Relaxed structures from a DFT study of one Ru atom on free-standing monolayer 1H-MoTe2 with O in place of one Te of the upper face

They can include metastable forms and reference structures, such as a clean host or a free molecule. Learned potentials proposed many of the starting structures, and made any amorphous part.

A slab (Mo21ORuTe41), relaxed in r2SCAN+rVV10:
64
Lattice="15.928 3.0653 0 -10.6187 12.2614 0 0 0 18" pbc="T T F"
Te 0.058 0.203 6.743
Te -1.818 3.085 7.141
Te 1.83 3.188 7.072
Te 7.092 12.22 7.066
Te -7.03 12.28 7.108
Te 5.371 3.096 7.19
Te -3.587 6.117 7.228
Te -0.037 6.161 7.158
Te 3.567 6.184 7.215
Te -5.312 9.188 7.189
Te -3.507 12.262 7.232
Te 8.919 3.051 7.309
Te 7.098 6.138 7.256
Te 10.609 6.089 7.27
Te -1.79 9.203 7.258
Te 1.722 9.21 7.268
Te 5.241 9.221 7.269
Te 8.782 9.208 7.288
Te 0.034 12.252 7.333
Te 12.482 2.941 7.411
Te 3.582 12.285 7.526
Mo 5.587 13.738 8.741
Mo 1.718 1.101 8.762
Mo 0 4.085 8.908
Mo 14.445 4.133 8.915
Mo -7.13 10.219 8.921
Mo 5.299 1.044 8.964
Mo 3.564 4.104 8.958
Mo 7.097 4.088 9.047
Mo -1.801 7.121 9.008
Mo 1.722 7.114 8.997
Mo 12.384 7.129 9.023
Mo -5.338 7.179 9.025
Mo 5.331 7.169 9.049
Mo -3.593 10.217 9.026
Mo 10.684 4.088 9.101
Mo 8.846 7.146 9.066
Mo 3.468 10.075 9.143
Mo -0.055 10.199 9.104
Mo 6.972 10.293 9.051
Mo -1.781 13.247 9.089
Mo 1.656 13.134 9.312
O 0.167 0.273 9.792
Ru 4.185 14.02 10.575
Te 1.757 3.023 10.684
Te -7.214 12.311 10.654
Te -1.683 3.034 10.77
Te 5.287 3.059 10.789
Te -3.57 6.116 10.813
Te -0.032 6.056 10.773
Te 3.524 6.103 10.788
Te -1.863 9.14 10.833
Te -5.413 9.237 10.795
Te 8.793 9.255 10.811
Te -3.635 12.259 10.823
Te 6.906 12.453 10.765
Te 8.867 3.06 10.859
Te 12.543 3.107 10.896
Te 7.08 6.122 10.856
Te 10.639 6.151 10.864
Te 1.645 9.032 10.883
Te 5.308 9.181 10.894
Te -0.181 12.171 11.005
Te 3.157 11.851 11.257

A slab (Mo21ORuTe41), relaxed in r2SCAN+rVV10:
64
Lattice="15.928 3.0653 0 -10.6187 12.2614 0 0 0 18" pbc="T T F"
Ru 14.098 4.126 6.532
Te -10.4 12.134 7.298
Te 12.203 2.969 7.681
Te -1.778 3.279 7.682
Te 1.796 3.039 7.772
Te 10.588 6.147 7.811
Te 0.025 6.177 7.827
Te -5.31 9.2 7.837
Te -0.026 12.222 7.826
Te 7.067 12.231 7.831
Te -7.057 12.284 7.83
Te 3.574 12.251 7.771
Te 5.321 3.069 7.851
Te 8.811 3.07 7.86
Te 3.539 6.12 7.877
Te 7.069 6.132 7.887
Te -3.571 6.164 7.855
Te -1.778 9.195 7.866
Te 1.78 9.205 7.866
Te 5.308 9.173 7.855
Te 8.837 9.203 7.874
Te -3.544 12.261 7.866
Mo 14.369 3.97 9.334
Mo 1.579 0.939 9.483
Mo 5.28 13.488 9.485
Mo 3.531 4.035 9.635
Mo 0.053 4.075 9.564
Mo 10.613 4.133 9.614
Mo -1.767 7.136 9.642
Mo 12.342 7.138 9.61
Mo -7.094 10.227 9.606
Mo 3.572 10.246 9.632
Mo 1.808 13.248 9.563
Mo -1.756 13.282 9.647
Mo 5.3 1.045 9.651
Mo 7.066 4.082 9.676
Mo -5.324 7.179 9.663
Mo 1.769 7.158 9.66
Mo 5.298 7.151 9.676
Mo 8.857 7.156 9.662
Mo -3.56 10.215 9.659
Mo 0.001 10.224 9.657
Mo 7.046 10.217 9.654
O 15.879 3.091 10.361
Te -1.715 2.896 11.242
Te 12.571 3.107 11.243
Te 1.705 2.931 11.365
Te 8.891 3.069 11.441
Te -3.538 6.102 11.431
Te -0.002 6.076 11.423
Te 3.516 6.086 11.447
Te 10.638 6.123 11.446
Te -5.353 9.225 11.45
Te -1.773 9.186 11.442
Te 1.793 9.223 11.441
Te -7.222 12.284 11.364
Te -3.549 12.269 11.444
Te 0.051 12.293 11.424
Te 3.619 12.378 11.366
Te 6.984 12.378 11.365
Te 5.289 3.055 11.468
Te 7.081 6.134 11.466
Te 5.293 9.213 11.464
Te 8.83 9.221 11.455

A slab (Mo21ORuTe41), relaxed in r2SCAN+rVV10:
64
Lattice="15.928 3.0653 0 -10.6187 12.2614 0 0 0 18" pbc="T T F"
Ru 3.333 14.189 6.27
Te 5.255 15.297 7.7
Te -1.774 3.022 8.072
Te 1.777 3.036 8.064
Te 12.474 3.039 8.109
Te 5.321 3.067 8.084
Te 8.867 3.06 8.109
Te -3.538 6.123 8.1
Te 0.002 6.128 8.073
Te 3.537 6.122 8.097
Te 7.083 6.128 8.104
Te 10.614 6.139 8.08
Te -5.314 9.2 8.076
Te -1.765 9.204 8.109
Te 1.771 9.21 8.105
Te 5.307 9.19 8.08
Te 8.837 9.212 8.099
Te -7.098 12.28 8.063
Te -3.537 12.268 8.107
Te 0.019 12.278 8.1
Te 7.031 12.283 8.075
Te 3.55 12.352 8.107
Mo 1.598 0.919 9.774
Mo 14.376 4.003 9.819
Mo -0.002 4.064 9.849
Mo 5.333 13.516 9.819
Mo 5.286 1.038 9.879
Mo 3.542 4.057 9.877
Mo 7.084 4.08 9.896
Mo 10.648 4.115 9.879
Mo -1.757 7.139 9.886
Mo 1.763 7.145 9.885
Mo 12.389 7.121 9.877
Mo -5.314 7.166 9.887
Mo 5.305 7.153 9.891
Mo 8.854 7.163 9.891
Mo -7.105 10.228 9.851
Mo -3.559 10.218 9.891
Mo 0.006 10.244 9.902
Mo 3.57 10.229 9.876
Mo 7.045 10.238 9.878
Mo -1.751 13.276 9.906
Mo 1.761 13.283 9.935
O 0.029 0.018 10.731
Te 1.726 2.949 11.621
Te -1.72 2.981 11.647
Te -7.201 12.279 11.625
Te 7.02 12.351 11.647
Te 5.303 3.058 11.689
Te 8.887 3.075 11.683
Te 12.515 3.108 11.655
Te -3.536 6.112 11.671
Te 0.006 6.093 11.674
Te 3.526 6.105 11.676
Te 7.081 6.133 11.685
Te 10.628 6.135 11.689
Te -5.346 9.215 11.676
Te -1.773 9.191 11.679
Te 1.792 9.21 11.675
Te 5.304 9.203 11.688
Te 8.829 9.226 11.677
Te -3.565 12.267 11.681
Te 0.002 12.265 11.73
Te 3.629 12.348 11.656

A slab (Mo21ORuTe41), relaxed in r2SCAN+rVV10:
64
Lattice="15.928 3.0653 0 -10.6187 12.2614 0 0 0 18" pbc="T T F"
Te 7.27 12.099 6.914
Te 5.316 15.259 7.144
Te -1.779 3.105 7.182
Te 1.754 3.087 7.238
Te 3.543 6.116 7.239
Te -0.013 6.155 7.236
Te 5.305 9.144 7.225
Te 8.874 9.128 7.234
Te 3.444 12.184 7.238
Te -7.147 12.31 7.242
Te 5.321 3.05 7.278
Te 8.902 3.055 7.316
Te -3.539 6.131 7.259
Te 7.109 6.081 7.269
Te 10.652 6.08 7.298
Te -5.302 9.22 7.262
Te -1.774 9.221 7.268
Te 1.739 9.191 7.279
Te -3.541 12.28 7.289
Te 0.006 12.282 7.325
Te 12.511 3.045 7.45
Mo 5.511 13 8.734
Mo 1.641 1.069 9.019
Mo -0.041 4.112 9.029
Mo 3.532 4.091 9.047
Mo -5.329 7.146 9.03
Mo 1.77 7.129 9.041
Mo 5.324 7.117 9.039
Mo -7.191 10.215 8.975
Mo 3.557 10.156 9.049
Mo 7.079 10.211 8.979
Mo -3.503 4.085 9.063
Mo 7.096 4.056 9.085
Mo 10.646 4.084 9.133
Mo 14.36 4.319 9.106
Mo 8.869 7.125 9.067
Mo -1.777 7.17 9.051
Mo -3.541 10.236 9.07
Mo -0.033 10.228 9.096
Mo -5.355 13.263 9.063
Mo -1.781 13.284 9.114
Mo 1.741 13.167 9.222
O 0.012 0.595 10.184
Ru 4.417 14.19 10.185
Te 1.735 3.089 10.833
Te -0.005 6.141 10.837
Te 3.545 6.12 10.844
Te -3.56 6.155 10.837
Te 1.755 9.142 10.845
Te -5.386 9.222 10.791
Te 5.354 9.161 10.815
Te 8.828 9.204 10.821
Te -7.229 12.258 10.794
Te 7.021 12.266 10.815
Te 5.283 3.047 10.853
Te 8.858 3.062 10.913
Te 12.524 3.119 10.892
Te -1.738 3.183 10.946
Te 7.087 6.112 10.858
Te 10.647 6.152 10.883
Te -1.804 9.186 10.877
Te -3.599 12.258 10.882
Te -0.092 12.224 10.962
Te 3.346 12.01 11.086

A slab (Mo21ORuTe41, net moment 2 μB), relaxed in r2SCAN+rVV10:
64
Lattice="15.928 3.0653 0 -10.6187 12.2614 0 0 0 18" pbc="T T F"
Te 0.006 0.31 6.828
Te 1.81 3.36 7.059
Te -1.831 3.139 7.216
Te -5.26 9.103 7.241
Te 7.114 12.101 7.199
Te 5.326 3.06 7.303
Te -3.585 6.094 7.334
Te -0.059 6.225 7.263
Te -7.145 12.22 7.259
Te -3.571 12.236 7.343
Te 8.896 3.018 7.427
Te 12.469 2.951 7.437
Te 10.624 6.03 7.371
Te 7.105 6.083 7.374
Te 3.554 6.206 7.357
Te 8.828 9.115 7.395
Te -1.8 9.214 7.395
Te 1.742 9.24 7.371
Te 5.27 9.152 7.353
Te -0.021 12.229 7.364
Te 3.735 12.336 7.895
Mo 1.615 1.415 8.82
Mo -9.366 11.172 8.771
Mo -0.007 4.141 9
Mo 14.367 4.204 9.004
Mo -7.01 9.969 9.046
Mo 5.243 1.016 9.076
Mo 3.513 4.085 9.059
Mo -5.314 7.141 9.143
Mo -1.821 7.118 9.124
Mo 12.385 7.11 9.125
Mo 1.688 7.162 9.12
Mo -3.65 10.196 9.144
Mo 7.056 4.042 9.162
Mo 10.711 4.03 9.194
Mo 5.352 7.143 9.167
Mo 8.882 7.067 9.181
Mo 6.99 10.118 9.157
Mo -0.026 10.232 9.202
Mo -1.802 13.2 9.184
Mo 3.523 10.002 9.258
Mo 1.601 13.127 9.301
Ru 4.346 13.951 9.847
O 0.126 0.417 9.917
Te -7.376 12.216 10.638
Te 6.78 12.329 10.795
Te 5.227 3.018 10.9
Te 8.871 3.02 10.947
Te -1.691 3.058 10.872
Te 1.71 3.121 10.861
Te -3.565 6.079 10.934
Te -0.051 6.095 10.892
Te 3.508 6.106 10.879
Te -1.854 9.163 10.922
Te 8.828 9.165 10.93
Te -3.68 12.242 10.93
Te 12.658 3.023 10.952
Te 7.09 6.065 10.971
Te 10.671 6.069 10.977
Te -5.37 9.143 10.992
Te 1.671 9.089 11.017
Te 5.329 9.107 11.036
Te -0.155 12.189 11.095
Te 3.292 11.997 11.172

A slab (Mo21ORuTe41, net moment 2 μB), relaxed in r2SCAN+rVV10:
64
Lattice="15.928 3.0653 0 -10.6187 12.2614 0 0 0 18" pbc="T T F"
Te -0.029 0.206 6.958
Te -1.808 3.198 7.214
Te 1.77 3.257 7.181
Te 10.617 6.08 7.346
Te -0.027 6.195 7.313
Te -5.235 9.106 7.265
Te 5.305 9.145 7.337
Te 7.119 12.135 7.318
Te -0.139 12.202 7.261
Te 5.275 3.036 7.352
Te 8.83 3.033 7.38
Te 12.439 3.025 7.418
Te -3.56 6.097 7.363
Te 7.084 6.091 7.392
Te 3.542 6.156 7.376
Te 8.858 9.143 7.4
Te -1.808 9.18 7.37
Te 1.727 9.199 7.364
Te -7.216 12.199 7.41
Te -3.618 12.237 7.378
Te 3.47 12.182 7.371
Mo 1.557 1.333 8.987
Mo 14.334 4.328 9.018
Mo -9.388 11.045 9.037
Ru 4.154 14.046 9.02
Mo 5.222 1.008 9.146
Mo -0.025 4.132 9.08
Mo 3.494 4.07 9.129
Mo 12.398 7.095 9.144
Mo 1.723 7.155 9.146
Mo -6.927 9.953 9.127
Mo 1.554 13.079 9.117
Mo 7.036 4.034 9.171
Mo 10.615 4.075 9.153
Mo -5.278 7.148 9.167
Mo -1.791 7.124 9.15
Mo 5.315 7.147 9.173
Mo 8.889 7.091 9.177
Mo 3.559 10.119 9.153
Mo 7.023 10.111 9.167
Mo -3.601 10.175 9.16
Mo -0.06 10.243 9.154
Mo -1.797 13.231 9.16
O 0.008 0.38 10.014
Te 12.566 3.027 10.782
Te -7.346 12.202 10.782
Te 8.851 3.028 10.948
Te -3.539 6.074 10.95
Te -0.022 6.129 10.939
Te 3.513 6.116 10.929
Te -1.804 9.173 10.943
Te 1.732 9.198 10.942
Te 8.854 9.159 10.946
Te -3.632 12.241 10.937
Te 7.049 12.217 10.942
Te 3.537 12.273 10.86
Te 5.235 3.024 10.953
Te -1.721 3.08 10.964
Te 1.693 3.117 10.96
Te 7.08 6.087 10.961
Te 10.653 6.068 10.976
Te -5.269 9.126 11.042
Te 5.292 9.159 10.999
Te -0.1 12.217 11.028

A slab (Mo21ORuTe41, net moment 2 μB), relaxed in r2SCAN+rVV10:
64
Lattice="15.928 3.0653 0 -10.6187 12.2614 0 0 0 18" pbc="T T F"
Te 0.177 0.395 6.892
Te 3.168 11.84 6.905
Te -0.181 12.157 7.108
Te 12.616 2.954 7.189
Te -1.761 3.152 7.172
Te 1.84 3.257 7.161
Te 10.655 6.064 7.238
Te -0.05 6.151 7.244
Te 1.644 9.055 7.192
Te 5.34 9.116 7.2
Te -5.414 9.168 7.237
Te 5.321 3.044 7.285
Te 8.889 3.017 7.275
Te -3.6 6.103 7.271
Te 7.114 6.074 7.265
Te 3.562 6.152 7.304
Te -1.879 9.158 7.276
Te 8.789 9.195 7.323
Te -3.633 12.246 7.28
Te -7.145 12.239 7.383
Te 6.716 12.386 7.475
Ru 4.275 13.806 8.156
Mo 14.414 4.231 8.931
Mo 3.499 9.973 8.946
Mo 1.601 13.072 8.88
Mo 1.686 1.336 9.005
Mo 10.744 4.012 9.01
Mo 0.011 4.121 9.026
Mo 12.406 7.096 9.05
Mo -0.051 10.205 9.011
Mo -1.778 13.207 9.045
Mo 5.278 1.037 9.1
Mo 7.099 4.049 9.072
Mo 3.56 4.099 9.077
Mo -1.819 7.109 9.061
Mo 1.705 7.131 9.069
Mo 5.371 7.141 9.068
Mo 8.885 7.078 9.058
Mo -5.335 7.161 9.078
Mo -7.119 10.069 9.121
Mo -3.65 10.197 9.063
Mo 6.947 10.177 9.096
Mo 6.133 14.167 9.627
O 0.141 0.56 10.104
Te 3.721 12.312 10.307
Te 12.626 2.948 10.661
Te 8.943 3.015 10.805
Te 10.675 6.02 10.832
Te 3.55 6.152 10.847
Te 8.815 9.145 10.835
Te -1.823 9.181 10.818
Te 1.72 9.191 10.833
Te -0.006 12.213 10.848
Te -7.264 12.256 10.8
Te -1.716 3.037 10.853
Te 5.321 3.063 10.893
Te 1.765 3.187 10.918
Te -3.578 6.076 10.856
Te -0.046 6.123 10.869
Te 7.125 6.084 10.87
Te 5.245 9.145 10.878
Te -5.331 9.156 10.926
Te -3.577 12.241 10.866
Te 7.125 12.148 11.108

A slab (Mo21ORuTe41, net moment 2 μB), relaxed in r2SCAN+rVV10:
64
Lattice="15.928 3.0653 0 -10.6187 12.2614 0 0 0 18" pbc="T T F"
Te 3.159 12.039 6.763
Te -10.602 12.247 7.093
Te -1.769 3.052 7.237
Te 1.769 3.133 7.151
Te 12.42 3.114 7.205
Te -0.049 6.134 7.216
Te 3.528 6.123 7.24
Te 1.683 9.122 7.181
Te -1.858 9.183 7.234
Te 5.351 9.191 7.227
Te -0.156 12.253 7.172
Te 5.278 3.033 7.29
Te 8.809 3.064 7.259
Te -3.573 6.111 7.262
Te 7.063 6.117 7.263
Te 10.604 6.119 7.251
Te -5.359 9.186 7.295
Te 8.839 9.196 7.316
Te -3.646 12.258 7.286
Te -7.19 12.229 7.443
Te 7.076 12.253 7.396
Ru 4.831 13.09 8.465
Mo 3.488 10.252 8.887
Mo 1.747 13.221 8.86
Mo 0.012 4.105 9.016
Mo 3.493 4.086 9.048
Mo 10.624 4.064 9.026
Mo 14.312 4.063 8.995
Mo -1.798 7.143 9.038
Mo 1.732 7.127 9.016
Mo 12.391 7.121 9.047
Mo 5.279 7.161 9.035
Mo -0.053 10.214 8.975
Mo -1.837 13.278 9.045
Mo 5.266 1.036 9.122
Mo 1.579 1.27 9.057
Mo 7.048 4.089 9.069
Mo -5.287 7.144 9.1
Mo 8.842 7.119 9.065
Mo -3.577 10.21 9.078
Mo 7.062 10.185 9.127
Mo -7.028 10.088 9.225
Mo 6.198 14.087 9.911
O 0.053 0.47 10.196
Te 3.589 12.323 10.602
Te 12.491 3.002 10.72
Te 1.757 9.225 10.741
Te -1.734 3.015 10.812
Te 8.85 3.057 10.838
Te -0.024 6.136 10.829
Te 3.508 6.148 10.828
Te 10.632 6.078 10.842
Te -1.759 9.197 10.826
Te 5.207 9.222 10.805
Te -7.259 12.314 10.85
Te 0.012 12.27 10.752
Te 5.268 3.093 10.879
Te 1.724 3.177 10.92
Te -3.515 6.083 10.86
Te 7.042 6.137 10.853
Te 8.877 9.131 10.875
Te -3.571 12.258 10.885
Te -5.209 9.142 10.965
Te 7.322 12.052 11.237

A slab (Mo21OTe41), relaxed in r2SCAN+rVV10:
63
Lattice="15.928 3.0653 0 -10.6187 12.2614 0 0 0 18" pbc="T T F"
Te -0.063 0.249 6.793
Te 1.764 3.287 7.105
Te 7.218 12.036 7.141
Te -5.219 9.111 7.237
Te 5.28 3.03 7.322
Te -1.825 3.126 7.274
Te -3.549 6.106 7.336
Te -0.033 6.226 7.293
Te 8.883 9.093 7.339
Te -7.266 12.191 7.283
Te -3.584 12.235 7.341
Te 8.857 3.023 7.403
Te 12.441 3.002 7.407
Te 7.063 6.093 7.37
Te 10.6 6.057 7.364
Te 3.533 6.17 7.353
Te -1.763 9.23 7.39
Te 5.246 9.193 7.381
Te 1.784 9.271 7.39
Te 0.047 12.267 7.422
Te 3.888 12.444 7.801
Mo -9.463 11.04 8.734
Mo 1.498 1.317 8.864
Mo 0 4.142 9.036
Mo 14.332 4.122 9.006
Mo -6.997 9.965 9.022
Mo 3.471 4.054 9.081
Mo -5.302 7.137 9.13
Mo -1.801 7.145 9.138
Mo 12.358 7.132 9.132
Mo 1.727 7.17 9.136
Mo 7.094 10.089 9.118
Mo -3.613 10.199 9.144
Mo -5.417 13.232 9.08
Mo 7.033 4.044 9.155
Mo 10.657 4.057 9.188
Mo 5.309 7.137 9.168
Mo 8.847 7.089 9.171
Mo 0.008 10.228 9.21
Mo -1.821 13.226 9.175
Mo 3.516 10.157 9.279
Mo 1.756 13.261 9.294
O 0.03 0.199 9.811
Te -7.43 12.177 10.643
Te 6.811 12.288 10.724
Te -1.713 3.038 10.858
Te 5.207 2.986 10.893
Te 8.836 3.026 10.949
Te 1.673 3.064 10.891
Te 12.578 3.107 10.935
Te -3.552 6.099 10.938
Te -0.034 6.115 10.913
Te 3.497 6.087 10.905
Te -1.823 9.189 10.941
Te 8.862 9.165 10.947
Te -3.676 12.241 10.928
Te 7.06 6.072 10.965
Te 10.632 6.093 10.971
Te 1.718 9.139 11.025
Te -5.356 9.151 10.973
Te 5.324 9.152 10.998
Te -0.064 12.25 11.033
Te 3.38 12.136 11.207
